Relaxed structures: F-43m Li2AgSb(110) on Fm-3m Li3Sb(110)

1 cell of Li2AgSb(110) on 1 of Li3Sb(110), with [1-10] along [1-10]; the film is strained by −0.9% and −0.9% in the plane and +0.6% along its normal. The learned potential PET-MAD placed the film on the substrate, for up to three pairs of terminations. DFT then relaxed up to 6 Å on each side of the interface, with the rest of the substrate held and the rest of the film rigid, and the same atoms of each slab alone.

The interface (10 Ag, 50 Li and 20 Sb atoms), relaxed in r2SCAN+rVV10:
80
Lattice="4.6144 0 0 0 6.5257 0 0 0 57.6" pbc="T T F"
Li 0.006 1.407 6.722
Li 0.006 5.12 6.729
Sb 2.312 0.004 6.783
Li 2.314 3.261 7.052
Sb 0.001 3.265 8.956
Li 4.611 0 9.065
Li 2.308 1.572 9.083
Li 2.308 4.956 9.082
Sb 2.307 0 11.348
Li 0 1.631 11.348
Li 2.307 3.263 11.348
Li 0 4.894 11.348
Li 0 0 13.655
Li 2.307 1.631 13.655
Sb 0 3.263 13.655
Li 2.307 4.894 13.655
Sb 2.307 0 15.963
Li 0 1.631 15.963
Li 2.307 3.263 15.963
Li 0 4.894 15.963
Li 0 0 18.27
Li 2.307 1.631 18.27
Sb 0 3.263 18.27
Li 2.307 4.894 18.27
Sb 2.307 0 20.577
Li 0 1.631 20.577
Li 2.307 3.263 20.577
Li 0 4.894 20.577
Li 0 0 22.884
Li 2.307 1.631 22.884
Sb 0 3.263 22.884
Li 2.307 4.894 22.884
Li 4.606 1.612 25.154
Li 2.311 3.275 25.169
Li 4.606 4.903 25.17
Sb 2.297 6.522 25.168
Li 2.261 1.657 27.443
Sb 4.571 3.241 27.415
Li 4.57 0.007 27.504
Li 2.267 4.883 27.474
Sb 2.215 0.072 29.714
Li 4.52 1.705 29.78
Li 2.2 3.328 29.815
Ag 4.514 4.926 29.762
Li 4.507 0.052 32.086
Ag 2.2 1.673 32.082
Sb 4.509 3.316 32.094
Li 2.2 4.987 32.069
Sb 2.197 0.06 34.422
Li 4.503 1.688 34.423
Li 2.196 3.319 34.422
Ag 4.504 4.948 34.422
Li 4.503 0.057 36.764
Ag 2.197 1.685 36.764
Sb 4.504 3.323 36.764
Li 2.196 4.951 36.765
Sb 2.197 0.06 39.105
Li 4.503 1.688 39.106
Li 2.196 3.319 39.105
Ag 4.504 4.948 39.106
Li 4.503 0.057 41.447
Ag 2.197 1.685 41.448
Sb 4.504 3.323 41.447
Li 2.196 4.951 41.448
Sb 2.197 0.06 43.789
Li 4.503 1.688 43.79
Li 2.196 3.319 43.789
Ag 4.504 4.948 43.79
Li 4.503 0.057 46.131
Ag 2.197 1.685 46.132
Sb 4.504 3.323 46.131
Li 2.196 4.951 46.132
Li 2.194 3.42 48.349
Sb 2.193 0.019 48.503
Li 4.501 1.811 48.485
Ag 4.501 4.87 48.499
Ag 2.188 1.903 50.519
Li 4.495 0.178 50.607
Li 2.188 4.742 50.85
Sb 4.496 3.343 50.944

The slab of Fm-3m Li3Sb(110) alone (30 Li and 10 Sb atoms), relaxed in r2SCAN+rVV10:
40
Lattice="4.6144 0 0 0 6.5257 0 0 0 34.56" pbc="T T F"
Sb 2.312 0.004 6.944
Li 0.006 1.407 6.884
Li 0.006 5.12 6.891
Li 2.314 3.261 7.214
Sb 0.001 3.265 9.118
Li 4.611 0 9.226
Li 2.308 1.572 9.245
Li 2.308 4.956 9.243
Sb 2.307 0 11.509
Li 0 1.631 11.509
Li 2.307 3.263 11.509
Li 0 4.894 11.509
Li 0 0 13.817
Li 2.307 1.631 13.817
Sb 0 3.263 13.817
Li 2.307 4.894 13.817
Sb 2.307 0 16.124
Li 0 1.631 16.124
Li 2.307 3.263 16.124
Li 0 4.894 16.124
Li 0 0 18.431
Li 2.307 1.631 18.431
Sb 0 3.263 18.431
Li 2.307 4.894 18.431
Sb 2.307 0 20.738
Li 0 1.631 20.738
Li 2.307 3.263 20.738
Li 0 4.894 20.738
Li 0 0 23.045
Li 2.307 1.631 23.045
Sb 0 3.263 23.045
Li 2.307 4.894 23.045
Li 0.009 1.693 25.309
Li 2.331 3.243 25.337
Li 0.011 4.834 25.309
Sb 2.312 0.005 25.441
Li 4.614 0 27.336
Sb 4.609 3.267 27.606
Li 2.302 1.861 27.676
Li 2.302 4.67 27.664

The strained slab of F-43m Li2AgSb(110) alone (10 Ag, 20 Li and 10 Sb atoms), relaxed in r2SCAN+rVV10:
40
Lattice="4.6144 0 0 0 6.5257 0 0 0 34.56" pbc="T T F"
Sb 2.179 0.066 6.604
Li 4.486 1.475 6.689
Li 2.179 3.45 6.926
Ag 4.486 5.182 7.065
Ag 2.188 1.609 9.049
Sb 4.494 3.271 9.046
Li 2.187 5.074 9.064
Li 4.496 0.167 9.21
Sb 2.186 0.058 11.425
Li 4.492 1.686 11.426
Li 2.185 3.317 11.425
Ag 4.493 4.946 11.426
Li 4.493 0.054 13.767
Ag 2.186 1.683 13.768
Sb 4.493 3.321 13.767
Li 2.185 4.949 13.768
Sb 2.186 0.058 16.109
Li 4.492 1.686 16.11
Li 2.185 3.317 16.109
Ag 4.493 4.946 16.109
Li 4.493 0.054 18.451
Ag 2.186 1.683 18.451
Sb 4.493 3.321 18.451
Li 2.185 4.949 18.452
Sb 2.186 0.058 20.793
Li 4.492 1.686 20.794
Li 2.185 3.317 20.792
Ag 4.493 4.946 20.793
Li 4.493 0.054 23.134
Ag 2.186 1.683 23.135
Sb 4.493 3.321 23.134
Li 2.185 4.949 23.135
Li 2.183 3.418 25.353
Sb 2.182 0.017 25.507
Li 4.49 1.809 25.488
Ag 4.49 4.868 25.502
Ag 2.177 1.901 27.523
Li 4.484 0.175 27.61
Sb 4.485 3.34 27.947
Li 2.177 4.74 27.853
